Relaxed surfaces of VSiO3 (R-3)

Miller indices refer to the conventional cell with roughly a = 4.8 Å, c = 14.1 Å. A slab's termination, or an adsorbate's site, needn't be the most stable one. Unless it was free, the lattice is the bulk crystal's, which may come from another functional.

A (0001) slab (24 O, 8 Si and 8 V atoms), relaxed in r2SCAN:
40
Lattice="4.6893 0 0 -2.3446 4.061 0 0 0 33.2024" pbc="T T F"
V 0 2.707 7.676
O 3.245 0.178 8.468
O 0.876 1.161 8.468
O 2.912 2.722 8.468
Si 2.345 1.354 9.383
Si 0 0 9.515
O 1.505 0.158 10.454
O 3.8 1.225 10.454
O 1.729 2.678 10.454
V 0 2.707 11.649
V 2.345 1.354 12.04
O 0.608 1.394 13.229
O -1.441 2.837 13.229
O 0.833 3.891 13.229
Si 0 0 14.094
Si 0 2.707 14.35
O -0.607 1.313 15.216
O 1.511 2.878 15.216
O -0.904 3.93 15.216
V 2.345 1.354 16.407
V 0 0 16.795
O 2.952 0.04 17.986
O 0.904 1.484 17.986
O 3.178 2.536 17.986
Si 0 2.707 18.852
Si 2.345 1.354 19.108
O -0.833 1.524 19.973
O 1.441 2.578 19.973
O -0.608 4.02 19.973
V 0 0 21.163
V 0 2.707 21.553
O 3.234 0.129 22.748
O 0.839 1.196 22.748
O 2.961 2.736 22.748
Si 2.345 1.354 23.687
Si 0 0 23.819
O 1.469 0.192 24.734
O 3.789 1.176 24.734
O 1.777 2.693 24.734
V 0 2.707 25.526

A (2-1-13) slab (60 O, 20 Si and 20 V atoms), relaxed in r2SCAN:
100
Lattice="8.122 0 0 -2.7073 10.608 0 0 0 26.5618" pbc="T T F"
V 1.337 2.807 8.398
V -0.017 8.112 8.398
O -0.162 4.226 8.545
O -1.515 9.53 8.545
O 2.867 4.173 8.66
O 1.514 9.477 8.66
O 5.461 2.105 8.988
O 5.363 4.359 8.994
O 4.107 7.409 8.988
O 4.01 9.663 8.994
Si 4.125 3.15 9.205
Si 6.741 3.335 9.23
Si 2.771 8.454 9.205
Si 5.388 8.64 9.23
O 2.918 1.863 9.419
O -0.183 1.952 9.398
O 1.564 7.167 9.419
O -1.537 7.256 9.398
V 1.287 5.123 9.932
V -0.067 10.427 9.932
V 5.417 0.28 10.074
V 4.063 5.584 10.073
O 3.928 3.447 10.891
O 6.906 3.402 10.931
O 5.552 8.706 10.931
O 2.575 8.751 10.891
Si -0.014 1.997 11.104
O 1.321 3.292 11.057
Si -1.368 7.301 11.104
O -0.033 8.596 11.057
O 1.394 0.965 11.251
Si 2.706 2.217 11.25
O 0.04 6.269 11.251
Si 1.352 7.521 11.25
O 6.878 0.848 11.537
O 3.882 0.867 11.462
O 2.528 6.171 11.462
O 5.524 6.152 11.537
V 5.411 4.111 12.19
V 4.057 9.415 12.19
V 0.007 4.441 12.315
V -1.347 9.745 12.315
O -0.125 2.384 12.907
O -1.478 7.688 12.907
O 2.862 2.326 12.979
O 1.508 7.63 12.979
Si 4.063 0.966 13.216
O 5.373 2.253 13.169
Si 2.709 6.27 13.216
O 4.019 7.557 13.169
Si 6.767 1.228 13.346
Si 5.413 6.532 13.346
O 4.103 5.246 13.392
O 2.749 10.55 13.392
O 6.614 5.172 13.583
O 5.26 10.476 13.583
O 1.478 5.115 13.655
O 0.125 10.419 13.655
V 1.347 3.058 14.247
V -0.007 8.362 14.247
V 4.065 3.387 14.371
V 2.711 8.691 14.371
O 3.951 1.347 15.025
O 2.598 6.651 15.025
O 6.948 1.327 15.1
O 5.594 6.631 15.1
O 1.314 1.229 15.311
Si 6.77 5.281 15.312
O -0.04 6.533 15.311
Si 5.416 10.585 15.312
Si 2.722 0.198 15.458
O 0.033 4.206 15.504
Si 1.368 5.502 15.458
O -1.321 9.51 15.504
O 2.57 4.097 15.631
O 1.216 9.401 15.631
O 5.547 4.052 15.671
O 4.194 9.356 15.671
V 5.413 1.914 16.488
V 4.059 7.218 16.488
V 0.067 2.376 16.629
V -1.287 7.68 16.629
O 7.911 0.331 17.143
O 6.558 5.635 17.143
O 2.89 0.243 17.164
O 1.537 5.547 17.164
Si 2.734 4.163 17.331
Si 1.381 9.467 17.331
Si 5.351 4.349 17.357
Si 3.998 9.653 17.357
O 5.369 0.089 17.574
O 4.112 3.139 17.567
O 4.015 5.393 17.574
O 2.759 8.443 17.567
O 6.608 3.326 17.901
O 5.255 8.63 17.902
O 1.515 3.272 18.017
O 0.162 8.576 18.017
V 0.017 4.691 18.164
V -1.337 9.995 18.164

A (10-11) slab (36 O, 12 Si and 12 V atoms), relaxed in r2SCAN:
60
Lattice="4.6893 0 0 0 9.8929 0 0 0 25.8485" pbc="T T F"
O 3.435 3.366 7.046
O 1.092 8.312 7.046
O 1.181 1.556 7.624
O 3.527 6.502 7.624
Si 2.309 2.685 7.905
Si 4.654 7.631 7.906
V 4.425 4.748 8.165
V 2.081 9.695 8.165
O 1.612 3.926 8.823
O 3.956 8.872 8.823
O 2.981 2.025 9.335
O 0.636 6.971 9.336
V 0.055 0.924 9.498
V 2.4 5.87 9.498
O 3.771 4.372 10.135
O 1.426 9.318 10.135
Si 2.333 3.269 10.405
Si 4.678 8.215 10.405
O 0.829 2.471 10.772
O 3.174 7.417 10.773
O 1.508 4.686 11.172
O 3.852 9.633 11.172
Si 4.688 3.902 11.578
Si 2.343 8.849 11.578
O 3.252 2.8 11.794
O 0.907 7.747 11.795
V 4.684 1.296 12.322
V 2.34 6.242 12.322
O 1.734 0.162 12.682
O 4.078 5.108 12.682
O 0.611 3.172 13.166
O 2.956 8.119 13.166
V 2.35 2.039 13.526
V 0.005 6.985 13.526
O 3.782 0.534 14.054
O 1.437 5.481 14.054
Si 0.001 4.378 14.27
Si 2.346 9.325 14.27
O 3.182 3.594 14.677
O 0.837 8.541 14.677
O 1.515 0.863 15.076
O 3.86 5.81 15.076
Si 0.011 0.066 15.443
Si 2.356 5.012 15.443
O 0.919 3.909 15.713
O 3.263 8.855 15.713
V 2.289 2.41 16.351
V 4.634 7.357 16.351
O 4.053 1.309 16.513
O 1.709 6.255 16.513
O 3.078 4.355 17.026
O 0.733 9.301 17.026
V 0.264 3.533 17.684
V 2.609 8.479 17.683
Si 0.035 0.649 17.943
Si 2.381 5.595 17.943
O 1.163 1.779 18.225
O 3.508 6.725 18.224
O 1.254 4.914 18.803
O 3.598 9.861 18.802

A (01-12) slab (36 O, 12 Si and 12 V atoms), relaxed in r2SCAN:
60
Lattice="4.6893 0 0 0 10.948 0 0 0 24.0956" pbc="T T F"
O 4.193 2.028 7.312
O 4.193 7.501 7.312
O 3.261 5.127 7.622
O 3.262 10.601 7.622
V 2.526 3.13 7.8
V 2.526 8.604 7.8
Si 4.623 0.573 8.037
Si 4.623 6.047 8.037
O 0.939 4.65 8.377
O 0.939 10.124 8.377
O 1.496 1.414 8.529
O 1.496 6.888 8.529
Si 2.36 0.022 9.129
Si 2.36 5.496 9.129
V 0.031 2.872 9.166
V 0.031 8.346 9.166
O 3.865 0.89 9.557
O 3.865 6.364 9.557
O 2.945 3.875 9.736
O 2.945 9.349 9.736
O 1.718 0.079 10.775
O 1.718 5.553 10.775
O 0.835 3.122 11.118
O 0.835 8.596 11.118
V 0.019 1.17 11.418
Si 2.342 3.956 11.388
V 0.019 6.644 11.418
Si 2.342 9.43 11.388
O 3.254 2.61 12.039
O 3.254 8.084 12.039
O 3.78 4.872 12.057
O 3.78 10.346 12.057
V 2.326 0.838 12.678
Si 0.003 3.527 12.708
V 2.326 6.312 12.678
Si 0.003 9.001 12.708
O 1.51 4.361 12.977
O 1.51 9.835 12.977
O 0.626 1.929 13.321
O 0.626 7.403 13.321
O 4.088 3.608 14.36
O 4.088 9.082 14.36
O 3.169 1.118 14.539
O 3.169 6.592 14.539
V 2.313 4.61 14.929
V 2.313 10.085 14.93
Si 4.674 1.987 14.967
Si 4.674 7.461 14.967
O 0.849 0.595 15.567
O 0.849 6.069 15.567
O 1.406 2.832 15.719
O 1.406 8.306 15.719
Si 2.411 1.435 16.059
Si 2.411 6.91 16.059
V 4.508 4.352 16.295
V 4.508 9.826 16.295
O 3.772 2.355 16.474
O 3.772 7.829 16.474
O 2.841 5.455 16.783
O 2.841 10.929 16.783
